Relaxed crystal structures

Rb4Ag3Cl10 (I4/mmm), relaxed in r2SCAN+rVV10:
{"group": "I4/mmm", "cell": {"a": 5.044, "c": 36.155}, "sites": [["Rb", "4e", 0, 0, 0.3002], ["Rb", "4e", 0, 0, 0.4318], ["Ag", "2a", 0, 0, 0], ["Ag", "4e", 0, 0, 0.1399], ["Cl", "4c", 0, 0.5, 0], ["Cl", "4e", 0, 0, 0.0694], ["Cl", "4e", 0, 0, 0.2109], ["Cl", "8g", 0, 0.5, 0.1371]]}

Rb4Ag13 (R-3m), relaxed in r2SCAN+rVV10:
{"group": "R-3m", "cell": {"a": 5.748, "c": 44.178}, "sites": [["Rb", "6c", 0, 0, 0.0514], ["Rb", "6c", 0, 0, 0.1491], ["Ag", "9e", 0.5, 0, 0], ["Ag", "6c", 0, 0, 0.3847], ["Ag", "6c", 0, 0, 0.2819], ["Ag", "18h", 0.4999, 0.5001, 0.1028]]}

Rb4Ag33 (P-3), relaxed in r2SCAN+rVV10:
{"group": "P-3", "cell": {"a": 4.964, "c": 42.503}, "sites": [["Ag", "1a", 0, 0, 0], ["Ag", "2d", "1/3", "2/3", 0], ["Ag", "6g", 0.3333, 0, 0.0557], ["Ag", "6g", 0.6665, 0, 0.1114], ["Ag", "2c", 0, 0, 0.167], ["Ag", "2d", "1/3", "2/3", 0.1671], ["Ag", "2d", "1/3", "2/3", 0.8329], ["Ag", "6g", 0.3325, 0, 0.2226], ["Ag", "6g", 0.6632, 0, 0.2787], ["Rb", "2c", 0, 0, 0.35], ["Rb", "2d", "1/3", "2/3", 0.4507]]}

Rb4Ag33Cl2 (P-3), relaxed in r2SCAN+rVV10:
{"group": "P-3", "cell": {"a": 4.95, "c": 41.614}, "sites": [["Ag", "1a", 0, 0, 0], ["Ag", "2d", "1/3", "2/3", 0], ["Ag", "6g", 0.3333, 0, 0.057], ["Ag", "6g", 0.6666, 0, 0.1141], ["Ag", "2c", 0, 0, 0.171], ["Ag", "2d", "1/3", "2/3", 0.1711], ["Ag", "2d", "1/3", "2/3", 0.8289], ["Ag", "6g", 0.3327, 0.0001, 0.228], ["Ag", "6g", 0.6638, -0.0002, 0.2854], ["Rb", "2c", 0, 0, 0.3597], ["Cl", "2d", "2/3", "1/3", 0.4053], ["Rb", "2d", "1/3", "2/3", 0.4452]]}

Rb2Cl (P-3m1), relaxed in r2SCAN+rVV10:
{"group": "P-3m1", "cell": {"a": 4.661, "c": 8.265}, "sites": [["Cl", "1a", 0, 0, 0], ["Rb", "2d", "1/3", "2/3", 0.234]]}

Rb2Ag17 (Fmmm), relaxed in r2SCAN+rVV10:
{"group": "Fmmm", "cell": {"a": 8.159, "b": 5.732, "c": 80.149}, "sites": [["Ag", "8e", 0.25, 0.25, 0], ["Ag", "16j", 0.25, 0.25, 0.036], ["Ag", "16j", 0.25, 0.25, 0.072], ["Ag", "16j", 0.25, 0.25, 0.1078], ["Ag", "16j", 0.25, 0.25, 0.1432], ["Ag", "8i", 0, 0, 0.018], ["Ag", "8i", 0, 0, 0.482], ["Ag", "8i", 0, 0, 0.0541], ["Ag", "8i", 0, 0, 0.4459], ["Ag", "8i", 0, 0, 0.0901], ["Ag", "8i", 0, 0, 0.4098], ["Ag", "8i", 0, 0, 0.1265], ["Ag", "8i", 0, 0, 0.3732], ["Rb", "8i", 0, 0, 0.1744], ["Rb", "8i", 0, 0, 0.2747]]}

Rb5Ag42 (Cmmm), relaxed in r2SCAN+rVV10:
{"group": "Cmmm", "cell": {"a": 8.153, "b": 5.74, "c": 49.854}, "sites": [["Ag", "4e", 0.25, 0.25, 0], ["Ag", "8m", 0.25, 0.25, 0.0579], ["Ag", "8m", 0.25, 0.25, 0.1158], ["Ag", "8m", 0.25, 0.25, 0.1736], ["Ag", "8m", 0.25, 0.25, 0.2312], ["Ag", "8m", 0.25, 0.25, 0.2881], ["Ag", "4k", 0, 0, 0.0289], ["Ag", "4l", 0, 0.5, 0.0289], ["Ag", "4k", 0, 0, 0.0869], ["Ag", "4l", 0, 0.5, 0.0869], ["Ag", "4k", 0, 0, 0.1448], ["Ag", "4l", 0, 0.5, 0.1448], ["Ag", "4k", 0, 0, 0.2028], ["Ag", "4l", 0, 0.5, 0.2029], ["Ag", "4k", 0, 0, 0.2612], ["Ag", "4l", 0, 0.5, 0.2617], ["Rb", "4k", 0, 0, 0.3383], ["Rb", "4l", 0, 0.5, 0.4205], ["Rb", "2d", 0, 0, 0.5]]}

Rb5Ag42 (P-3), relaxed in r2SCAN+rVV10:
{"group": "P-3", "cell": {"a": 4.97, "c": 53.667}, "sites": [["Ag", "6g", 0.3333, 0, 0.022], ["Ag", "2c", 0, 0, 0.0661], ["Ag", "2d", "1/3", "2/3", 0.0661], ["Ag", "2d", "1/3", "2/3", 0.9339], ["Ag", "6g", 0.6667, 0.0001, 0.1102], ["Ag", "6g", 0.3332, -0.0002, 0.1542], ["Ag", "2c", 0, 0, 0.1984], ["Ag", "2d", "1/3", "2/3", 0.1984], ["Ag", "2d", "1/3", "2/3", 0.8017], ["Ag", "6g", 0.6667, 0.0008, 0.2423], ["Ag", "6g", 0.3297, -0.0037, 0.2866], ["Rb", "2d", "2/3", "1/3", 0.3429], ["Rb", "2d", "1/3", "2/3", 0.4231], ["Rb", "1b", 0, 0, 0.5]]}

Rb5Ag42 (P4/mmm), relaxed in r2SCAN+rVV10:
{"group": "P4/mmm", "cell": {"a": 4.082, "c": 63.829}, "sites": [["Ag", "2f", 0, 0.5, 0], ["Ag", "4i", 0, 0.5, 0.0637], ["Ag", "4i", 0, 0.5, 0.1275], ["Ag", "4i", 0, 0.5, 0.1913], ["Ag", "4i", 0, 0.5, 0.255], ["Ag", "4i", 0, 0.5, 0.3187], ["Ag", "2g", 0, 0, 0.0319], ["Ag", "2h", 0.5, 0.5, 0.0319], ["Ag", "2g", 0, 0, 0.0956], ["Ag", "2h", 0.5, 0.5, 0.0956], ["Ag", "2g", 0, 0, 0.1594], ["Ag", "2h", 0.5, 0.5, 0.1594], ["Ag", "2g", 0, 0, 0.2231], ["Ag", "2h", 0.5, 0.5, 0.2232], ["Ag", "2g", 0, 0, 0.2868], ["Ag", "2h", 0.5, 0.5, 0.287], ["Rb", "2g", 0, 0, 0.3643], ["Rb", "2h", 0.5, 0.5, 0.4328], ["Rb", "1b", 0, 0, 0.5]]}
